Relaxed crystal structures

CuNbTe2 (P63mc), relaxed in r2SCAN:
{"group": "P6_3mc", "cell": {"a": 3.849, "c": 14.507}, "sites": [["Nb", "2b", "1/3", "2/3", 0.25], ["Cu", "2b", "1/3", "2/3", 0.4583], ["Te", "2b", "1/3", "2/3", 0.6304], ["Te", "2b", "1/3", "2/3", 0.8726]]}
